Relaxed structures from a DFT study of an O vacancy holding one H in amorphous In-Ga-Zn oxide (In:Ga:Zn = 3:1:2)

They can include metastable forms and reference structures, such as a clean host or a free molecule. Learned potentials proposed many of the starting structures, and made any amorphous part.

A periodic cell (Ga12HIn36O95Zn24, charge +1), relaxed in HSE06:
168
Lattice="12.9662 0 0 0 12.9662 0 0 0 12.9662" pbc="T T T"
Zn 4.591 7.047 0.015
Ga 0.722 0.412 0.144
O 6.8 8.774 0.127
Ga 8.921 11.744 0.203
In 12.259 5.529 0.489
In 10.668 1.808 0.608
Zn 7.479 1.783 0.774
O 1.034 4.513 0.828
Zn 4.006 0.17 0.929
O 6.084 5.898 0.935
O 4.895 11.24 1.071
Zn 7.813 4.477 1.222
In 10.795 9.341 1.233
O 12.68 12.214 1.185
O 2.166 0.543 1.27
O 9.097 2.884 1.356
O 7.619 12.871 1.362
Zn 4.852 4.416 1.52
In 0.707 10.434 1.518
O 11.586 7.082 1.732
O 1.48 8.409 1.748
In 3.529 9.708 1.654
O 6.356 3.081 1.816
O 4.528 7.968 1.822
In 6.821 7.779 1.901
O 9.676 11.221 1.868
O 9.026 8.446 2.025
O 10.484 1.039 2.595
Ga 1.661 4.252 2.564
O 3.351 5.051 2.634
O 8.326 5.685 2.622
In 5.979 11.934 2.72
O 4.563 0.681 2.779
Zn 0.39 7.305 2.874
O 11.991 10.075 2.893
O 2.291 10.842 2.887
Zn 8.777 0.08 3.015
In 9.943 6.893 3.05
O 6.867 9.897 2.971
In 11.52 12.196 3.015
Zn 9.76 2.812 3.231
In 2.096 0.67 3.305
O 0.339 5.383 3.256
O 1.372 2.667 3.451
In 5.88 2.116 3.627
In 4.043 6.75 3.627
In 8.88 10.032 3.656
O 6.183 7.073 3.808
O 7.052 0.38 4.043
O 0.054 0.122 4.238
In 7.133 5.136 4.254
O 9.762 11.88 4.343
O 8.307 3.233 4.429
Zn 2.011 9.544 4.381
O 11.257 3.312 4.501
O 5.467 3.909 4.529
O 10.7 5.867 4.631
O 9.996 8.479 4.588
O 3.821 8.666 4.628
O 5.192 11.239 4.642
Zn 12.762 2.048 4.652
Ga 12.263 4.903 4.693
O 0.567 8.19 4.656
In 5.948 9.172 4.744
Zn 11.831 9.279 4.79
O 2.656 0.537 5.258
O 3.65 6.134 5.592
O 7.694 10.34 5.563
O 1.727 10.821 5.822
In 6.754 12.22 5.834
In 3.593 11.755 5.872
In 9.518 3.808 5.971
O 8.112 5.647 5.987
O 0.264 5.538 6.102
O 11.698 10.664 6.1
In 4.281 4.327 6.339
In 10.141 6.975 6.322
In 0.242 12.214 6.334
Ga 0.524 7.32 6.37
In 10.014 11.92 6.437
O 0.221 2.566 6.478
O 6.153 8.04 6.522
O 8.307 0.131 6.847
In 2.19 1.917 6.816
O 4.33 2.301 6.784
In 4.032 7.892 6.764
O 11.866 8.017 6.923
O 11.507 0.199 7.087
O 5.126 12.596 7.094
O 10.48 5.084 7.226
Ga 7.084 6.545 7.277
O 1.944 7.972 7.348
Zn 7.954 9.407 7.257
O 3.836 10.112 7.35
O 5.686 5.209 7.545
O 2.371 3.906 7.617
O 8.785 7.725 7.616
O 9.85 2.567 7.69
Zn 1.913 9.946 7.686
Zn 0.463 4.537 7.764
O 1.403 0.305 7.9
Zn 11.884 1.908 7.869
O 9.564 10.56 8.042
In 11.534 9.726 8.15
Ga 8.681 1.246 8.238
In 5.321 1.388 8.345
O 0.362 10.764 8.367
O 6.656 10.157 8.582
O 7.203 2.235 8.749
O 4.335 7.579 8.842
In 4.856 11.186 8.845
Ga 10.412 4.286 8.869
O 12.142 3.625 9.037
O 0.511 6.245 8.992
O 7.106 6.679 9.153
In 2.354 7.079 9.419
Zn 2.66 3.498 9.459
In 5.235 5.651 9.548
O 9.069 0.059 9.636
In 0.469 12.44 9.627
O 5.952 12.773 9.606
Zn 9.003 7.307 9.665
In 8.226 11.044 9.72
O 3.945 2.013 9.874
O 10.53 5.951 9.854
O 11.475 8.575 9.908
O 3.007 11.564 9.896
O 11.913 1.164 9.981
In 6.128 8.464 9.958
O 3.257 5.264 10.122
Ga 12.136 6.856 10.07
O 9.285 3.648 10.249
O 8.187 9.033 10.337
Ga 7.593 3.056 10.372
O 11.604 11.518 10.366
O 1.925 8.762 10.555
Ga 10.613 0.052 10.663
O 6.164 4.163 10.721
Zn 3.195 0.348 10.822
O 4.916 9.968 10.931
In 12.502 2.912 11.035
O 1.495 3.348 10.981
Ga 3.045 10.135 11.079
O 5.548 6.928 11.297
Zn 11.475 9.89 11.339
O 1.366 0.051 11.43
Zn 6.438 0.086 11.42
Zn 9.736 5.089 11.592
In 4.972 2.654 11.658
O 7.067 1.922 11.803
O 12.857 6.648 11.804
O 8.768 6.726 11.825
O 7.538 11.516 11.842
Zn 7.004 5.892 12.052
O 4.633 0.615 12.169
In 2.348 4.807 12.158
Zn 8.511 8.616 12.224
O 9.934 0.214 12.402
O 11.197 4.087 12.412
H 8.02 4.431 12.532
O 2.762 6.761 12.548
In 1.245 8.151 12.533
O 9.812 10.077 12.475
Zn 5.988 10.409 12.582
O 2.443 10.106 12.843
O 12.536 1.81 12.865
O 12.516 9.435 12.942
O 3.922 3.733 12.958

A periodic cell (Ga12HIn36O95Zn24, charge +1), relaxed in r2SCAN:
168
Lattice="12.9662 0 0 0 12.9662 0 0 0 12.9662" pbc="T T T"
O 12.494 9.511 0.015
Ga 0.671 0.377 0.114
Ga 8.812 11.796 0.249
In 10.574 1.914 0.475
In 12.068 4.848 0.811
Zn 3.953 0.01 0.909
Zn 7.42 1.795 0.862
O 1.137 4.359 0.866
O 8.924 3.082 1.037
Zn 8.251 4.915 1.034
O 6.411 5.743 1.05
H 11.842 7.258 0.961
O 4.899 11.136 1.087
O 12.553 12.222 1.124
O 2.117 0.38 1.232
O 7.45 12.826 1.201
In 10.75 9.526 1.306
Zn 5.019 4.385 1.52
O 9.004 8.157 1.612
In 0.691 10.52 1.565
O 4.542 7.875 1.746
In 3.492 9.658 1.7
In 6.798 7.838 1.835
O 1.554 8.462 1.799
O 6.155 2.85 1.877
O 11.752 7.564 1.889
O 9.609 11.234 1.924
O 10.383 1.312 2.546
Ga 1.815 4.177 2.579
O 3.505 4.983 2.622
In 6.075 11.932 2.655
O 4.387 0.484 2.82
Zn 9.92 3.413 2.928
O 8.808 5.24 2.883
Zn 0.577 7.28 2.944
O 2.292 10.898 2.948
In 11.368 12.406 2.926
In 9.998 6.951 2.997
O 6.954 9.845 2.952
O 11.978 10.276 2.955
In 2.083 0.503 3.289
O 0.657 5.414 3.385
O 1.508 2.596 3.474
In 4.109 6.687 3.633
In 5.538 2.015 3.652
O 6.289 6.984 3.743
Zn 8.84 0.954 3.829
In 8.882 10.316 3.751
O 6.941 0.426 4.068
O 12.96 0.153 4.193
In 7.173 4.988 4.176
O 8.548 2.878 4.368
O 9.936 8.622 4.393
Zn 2.03 9.541 4.391
O 9.722 12.198 4.43
Zn 12.788 2.108 4.536
O 11.344 3.492 4.452
O 5.507 3.84 4.599
O 11.105 6.235 4.57
O 3.858 8.634 4.557
O 5.236 11.179 4.619
Ga 12.445 4.98 4.741
O 0.57 8.241 4.697
In 6.001 9.13 4.73
Zn 11.826 9.339 4.714
O 2.59 0.427 5.283
O 3.69 6.124 5.611
O 7.726 10.373 5.618
In 6.724 12.234 5.843
In 9.624 3.662 5.931
O 8.171 5.509 5.92
O 1.726 10.751 5.875
In 3.608 11.679 5.858
O 11.658 10.621 6.124
O 0.355 5.572 6.234
In 10.213 6.925 6.288
In 0.242 12.202 6.273
O 0.192 2.525 6.393
In 4.259 4.287 6.352
Ga 0.532 7.379 6.397
O 6.199 7.991 6.509
In 10.01 11.886 6.532
O 4.31 2.232 6.722
O 8.307 0.151 6.821
In 2.15 1.891 6.771
In 4.05 7.866 6.8
O 11.867 7.983 7.027
O 5.109 12.514 7.12
O 11.535 0.127 7.179
O 10.517 5.03 7.183
Ga 7.127 6.448 7.231
Zn 7.906 9.367 7.284
O 1.952 7.931 7.442
O 3.883 10.033 7.355
O 5.736 5.131 7.522
O 8.777 7.661 7.51
O 2.364 3.884 7.608
O 9.872 2.505 7.706
Zn 11.927 1.877 7.825
Zn 1.954 9.92 7.751
O 1.38 0.291 7.892
Zn 0.492 4.622 7.909
O 9.542 10.449 8.105
In 11.554 9.684 8.24
Ga 8.662 1.208 8.265
In 5.272 1.326 8.335
O 0.383 10.696 8.397
O 7.158 2.202 8.712
O 6.727 10.042 8.74
Ga 10.413 4.219 8.834
O 4.365 7.536 8.878
In 4.881 11.092 8.906
O 12.161 3.572 8.992
O 7.144 6.617 9.148
O 0.514 6.153 9.318
Zn 2.678 3.444 9.433
In 5.234 5.585 9.502
In 2.371 7.076 9.537
Zn 9.088 7.291 9.468
O 9.022 -0.001 9.639
In 0.43 12.395 9.595
O 5.85 12.755 9.649
O 11.892 1.067 9.944
O 3.964 2.002 9.886
O 10.476 5.928 9.867
In 8.369 10.849 9.877
O 2.973 11.516 9.876
O 11.422 8.506 10.017
O 3.271 5.199 10.1
In 6.17 8.38 10.07
O 9.217 3.629 10.167
Ga 7.557 2.982 10.343
Ga 12.095 6.8 10.334
O 11.495 11.425 10.292
O 8.309 8.752 10.499
O 1.809 8.777 10.601
Ga 10.569 0.001 10.66
Zn 3.176 0.308 10.799
O 6.234 4.194 10.805
O 4.848 9.893 10.937
In 12.587 2.756 10.967
O 1.577 3.227 10.982
Ga 2.964 10.129 11.116
O 5.438 6.843 11.318
O 1.329 0.035 11.39
Zn 6.431 0.045 11.44
Zn 11.416 9.879 11.399
Zn 9.82 4.974 11.52
In 4.957 2.6 11.71
O 7.037 1.891 11.79
O 7.507 11.44 11.789
Zn 6.806 5.737 12.019
O 11.155 3.772 12.142
O 4.588 0.555 12.183
In 2.317 4.763 12.152
O 12.538 6.599 12.175
O 9.897 0.193 12.399
O 8.653 6.144 12.426
O 2.651 6.774 12.409
Zn 8.58 8.39 12.429
O 9.733 10.103 12.497
In 1.1 8.117 12.596
Zn 5.95 10.388 12.551
O 12.551 1.807 12.905
O 4.051 3.919 12.893
Zn 4.448 7.138 12.908
O 6.716 8.691 12.942
O 2.41 10.131 12.887

A periodic cell (Ga12HIn36O95Zn24, charge +1), relaxed in HSE06:
168
Lattice="12.9662 0 0 0 12.9662 0 0 0 12.9662" pbc="T T T"
O 12.494 9.489 0.023
Ga 0.691 0.371 0.114
Ga 8.814 11.798 0.248
In 10.579 1.901 0.481
Zn 7.42 1.796 0.844
In 12.053 4.802 0.843
Zn 3.955 0.02 0.92
O 1.125 4.34 0.885
O 8.935 3.07 1.046
Zn 8.237 4.91 1.049
O 6.383 5.754 1.034
H 11.815 7.238 0.978
O 4.901 11.138 1.092
O 12.595 12.209 1.135
O 7.449 12.819 1.198
O 2.124 0.419 1.252
In 10.746 9.524 1.306
Zn 5.002 4.378 1.506
O 8.991 8.153 1.612
In 0.69 10.492 1.566
In 3.489 9.657 1.672
In 6.791 7.84 1.844
O 4.543 7.894 1.77
O 1.542 8.459 1.783
O 6.161 2.858 1.867
O 11.723 7.566 1.894
O 9.61 11.226 1.92
O 10.409 1.288 2.537
Ga 1.812 4.203 2.592
O 3.509 4.991 2.642
In 6.071 11.934 2.654
O 4.413 0.502 2.825
Zn 9.923 3.425 2.927
O 8.777 5.257 2.898
Zn 0.555 7.303 2.942
O 11.977 10.28 2.943
O 2.3 10.861 2.925
In 11.394 12.399 2.921
In 9.976 6.961 3.002
O 6.951 9.85 2.968
In 2.087 0.563 3.295
O 0.652 5.438 3.391
O 1.506 2.625 3.49
In 5.587 2.014 3.634
In 4.123 6.691 3.641
O 6.288 6.978 3.738
In 8.877 10.326 3.742
Zn 8.871 0.94 3.831
O 6.958 0.415 4.064
O 0.006 0.164 4.194
In 7.163 5.007 4.196
O 8.579 2.86 4.372
O 9.934 8.646 4.36
Zn 2.043 9.551 4.399
O 9.743 12.178 4.431
O 11.345 3.506 4.468
Zn 12.791 2.123 4.552
O 5.54 3.811 4.615
O 11.065 6.244 4.577
O 3.87 8.622 4.587
O 5.238 11.191 4.619
Ga 12.423 5.007 4.723
O 0.568 8.258 4.698
In 5.995 9.149 4.734
Zn 11.813 9.349 4.712
O 2.616 0.457 5.273
O 3.722 6.11 5.611
O 7.718 10.375 5.612
In 6.736 12.235 5.835
In 9.618 3.649 5.936
O 8.148 5.489 5.938
O 1.745 10.792 5.866
In 3.623 11.712 5.855
O 11.678 10.628 6.133
O 0.322 5.586 6.223
In 10.223 6.904 6.319
In 0.242 12.216 6.264
O 0.199 2.51 6.412
In 4.272 4.28 6.359
Ga 0.524 7.386 6.389
O 6.196 7.992 6.493
In 10.026 11.877 6.53
O 8.32 0.121 6.826
In 2.148 1.887 6.788
O 4.293 2.244 6.757
In 4.053 7.869 6.785
O 11.859 7.994 7.011
O 5.132 12.528 7.108
O 11.536 0.124 7.161
O 10.49 5.014 7.187
Ga 7.111 6.45 7.228
Zn 7.916 9.37 7.278
O 3.895 10.052 7.34
O 1.955 7.947 7.411
O 5.721 5.135 7.541
O 8.774 7.653 7.498
O 2.356 3.877 7.613
O 9.857 2.493 7.7
Zn 1.961 9.944 7.726
Zn 11.917 1.87 7.831
O 1.379 0.274 7.886
Zn 0.481 4.609 7.888
O 9.561 10.445 8.108
In 11.569 9.683 8.236
Ga 8.662 1.188 8.262
In 5.26 1.327 8.341
O 0.39 10.682 8.425
O 7.154 2.166 8.718
O 6.736 10.052 8.743
Ga 10.407 4.218 8.841
O 4.352 7.541 8.854
In 4.883 11.085 8.895
O 12.144 3.57 8.997
O 7.126 6.637 9.137
O 0.497 6.181 9.262
Zn 2.682 3.472 9.45
In 5.218 5.607 9.508
In 2.355 7.072 9.481
Zn 9.075 7.289 9.464
In 0.435 12.392 9.6
O 9.032 12.944 9.634
O 5.775 12.761 9.662
O 11.898 1.063 9.941
O 3.957 2.014 9.889
O 10.475 5.933 9.866
In 8.38 10.833 9.877
O 2.982 11.483 9.878
O 11.431 8.512 10.003
O 3.26 5.237 10.106
In 6.167 8.386 10.056
O 9.194 3.643 10.151
Ga 7.539 2.995 10.324
Ga 12.1 6.805 10.318
O 11.517 11.436 10.319
O 8.299 8.752 10.502
O 1.848 8.717 10.627
Ga 10.575 12.965 10.663
Zn 3.205 0.278 10.796
O 6.215 4.198 10.784
O 4.863 9.885 10.926
In 12.58 2.749 10.967
O 1.54 3.286 10.975
Ga 2.979 10.095 11.109
O 5.44 6.863 11.309
O 1.344 0.037 11.384
Zn 6.434 0.052 11.428
Zn 11.428 9.873 11.402
Zn 9.835 4.963 11.517
In 4.948 2.598 11.697
O 7.022 1.906 11.773
O 7.514 11.444 11.777
Zn 6.801 5.744 12.008
O 11.159 3.748 12.143
O 12.559 6.596 12.142
O 4.591 0.566 12.192
In 2.303 4.764 12.179
O 9.893 0.197 12.395
O 8.646 6.103 12.432
Zn 8.565 8.404 12.439
O 2.653 6.741 12.523
O 9.737 10.099 12.502
Zn 5.954 10.388 12.549
In 1.103 8.088 12.599
O 12.539 1.771 12.884
O 4.039 3.902 12.879
Zn 4.463 7.118 12.926
O 2.42 10.12 12.873
O 6.709 8.693 12.965
